Relaxed structures: Pnma SnSe(100) on P-3m1 Nd2O2S(0001)

3 cells of SnSe(100) on 4 of Nd2O2S(0001), with [010] along [11-20]; the film is strained by −0.8% and −3.8% in the plane and +1.2% along its normal. The learned potential PET-MAD placed the film on the substrate, for up to three pairs of terminations. DFT then relaxed up to 6 Å on each side of the interface, with the rest of the substrate held and the rest of the film rigid, and the same atoms of each slab alone.

The interface (24 Nd, 24 O, 12 S, 24 Se and 24 Sn atoms), relaxed in r2SCAN+rVV10:
108
Lattice="3.9576 0 0 0 13.7095 0 0 0 56" pbc="T T F"
O 3.953 2.282 6.866
O 1.974 5.71 6.866
O 3.953 9.137 6.866
O 1.974 12.564 6.866
Nd 1.973 1.139 7.464
Nd 3.952 4.567 7.464
Nd 1.973 7.994 7.464
Nd 3.952 11.422 7.464
S 3.954 0.001 9.457
S 1.975 3.429 9.457
S 3.954 6.856 9.457
S 1.975 10.284 9.457
Nd 3.951 2.282 11.436
Nd 1.972 5.709 11.436
Nd 3.951 9.137 11.436
Nd 1.972 12.564 11.436
O 1.979 1.143 12.109
O 0 4.57 12.109
O 1.979 7.997 12.109
O 0 11.425 12.109
O 0 2.285 13.866
O 1.979 5.712 13.866
O 0 9.14 13.866
O 1.979 12.567 13.866
Nd 1.979 1.143 14.482
Nd 0 4.57 14.482
Nd 1.979 7.997 14.482
Nd 0 11.425 14.482
S 0 0 16.391
S 1.979 3.427 16.391
S 0 6.855 16.391
S 1.979 10.282 16.391
Nd 0 2.285 18.301
Nd 1.979 5.712 18.301
Nd 0 9.14 18.301
Nd 1.979 12.567 18.301
O 1.979 1.143 18.917
O 0 4.57 18.917
O 1.979 7.997 18.917
O 0 11.425 18.917
O 0 2.285 20.674
O 1.979 5.712 20.674
O 0 9.14 20.674
O 1.979 12.567 20.674
Nd 1.976 1.144 21.287
Nd 3.957 4.574 21.285
Nd 1.978 7.993 21.296
Nd 3.957 11.422 21.293
S 1.974 3.447 23.145
S 3.956 6.851 23.2
S 1.97 10.304 23.246
S 3.942 13.663 23.201
Nd 3.947 2.303 25.023
Nd 0.001 9.063 25.096
Nd 1.978 5.663 25.151
Nd 1.936 12.659 25.162
O 1.961 1.189 25.573
O 3.949 4.534 25.628
O 1.984 7.967 25.648
O 3.911 11.44 25.847
Sn 3.798 11.115 28.136
Sn 3.728 2.143 28.383
Se 1.797 13.026 28.383
Sn 3.704 6.695 28.485
Se 1.761 4.011 28.68
Se 1.728 8.535 28.866
Se 3.74 1.564 30.977
Se 3.723 6.203 31.146
Se 3.714 10.901 31.216
Sn 1.776 13.33 31.223
Sn 1.748 4.326 31.436
Sn 1.732 9.055 31.572
Sn 3.666 3.285 34.15
Sn 3.666 7.855 34.15
Sn 3.666 12.425 34.15
Se 1.685 1.441 34.504
Se 1.685 6.011 34.504
Se 1.685 10.581 34.504
Se 3.661 3.727 36.898
Se 3.661 8.297 36.898
Se 3.661 12.867 36.898
Sn 1.682 1.003 37.254
Sn 1.682 5.573 37.254
Sn 1.682 10.143 37.254
Sn 3.652 2.081 39.959
Sn 3.652 6.651 39.959
Sn 3.652 11.221 39.959
Se 1.676 3.923 40.322
Se 1.676 8.493 40.322
Se 1.676 13.063 40.322
Se 3.656 1.637 42.709
Se 3.656 6.207 42.709
Se 3.656 10.777 42.709
Sn 1.677 4.362 43.068
Sn 1.677 8.932 43.068
Sn 1.677 13.502 43.068
Sn 3.654 3.336 45.822
Sn 3.654 7.905 45.822
Sn 3.654 12.475 45.822
Se 1.677 1.464 46.137
Se 1.677 6.034 46.137
Se 1.677 10.604 46.137
Se 3.658 3.757 48.533
Se 3.658 8.327 48.533
Se 3.658 12.897 48.533
Sn 1.678 1.065 48.86
Sn 1.678 5.635 48.86
Sn 1.678 10.204 48.86

The strained slab of Pnma SnSe(100) alone (24 Se and 24 Sn atoms), relaxed in r2SCAN+rVV10:
48
Lattice="3.9576 0 0 0 13.7095 0 0 0 33.6" pbc="T T F"
Sn 3.329 2.047 6.564
Sn 3.33 6.616 6.566
Sn 3.33 11.186 6.565
Se 1.351 3.932 6.888
Se 1.351 8.502 6.888
Se 1.351 13.073 6.888
Se 3.33 1.652 9.264
Se 3.33 6.222 9.265
Se 3.33 10.791 9.265
Sn 1.352 4.339 9.603
Sn 1.352 8.908 9.604
Sn 1.352 13.479 9.603
Sn 3.334 3.321 12.344
Sn 3.334 7.891 12.344
Sn 3.334 12.461 12.344
Se 1.353 1.478 12.698
Se 1.353 6.048 12.698
Se 1.353 10.617 12.698
Se 3.328 3.764 15.092
Se 3.328 8.334 15.092
Se 3.328 12.903 15.092
Sn 1.349 1.04 15.448
Sn 1.349 5.61 15.448
Sn 1.349 10.18 15.448
Sn 3.32 2.118 18.153
Sn 3.32 6.688 18.153
Sn 3.32 11.257 18.153
Se 1.343 3.96 18.516
Se 1.343 8.53 18.516
Se 1.343 13.1 18.516
Se 3.323 1.674 20.903
Se 3.323 6.244 20.903
Se 3.323 10.814 20.903
Sn 1.345 4.399 21.262
Sn 1.345 8.968 21.262
Sn 1.345 13.538 21.262
Sn 3.321 3.372 24.017
Sn 3.321 7.942 24.017
Sn 3.321 12.512 24.017
Se 1.344 1.501 24.331
Se 1.344 6.071 24.331
Se 1.344 10.641 24.331
Se 3.326 3.794 26.727
Se 3.326 8.364 26.727
Se 3.326 12.934 26.727
Sn 1.346 1.102 27.055
Sn 1.346 5.671 27.055
Sn 1.346 10.241 27.055
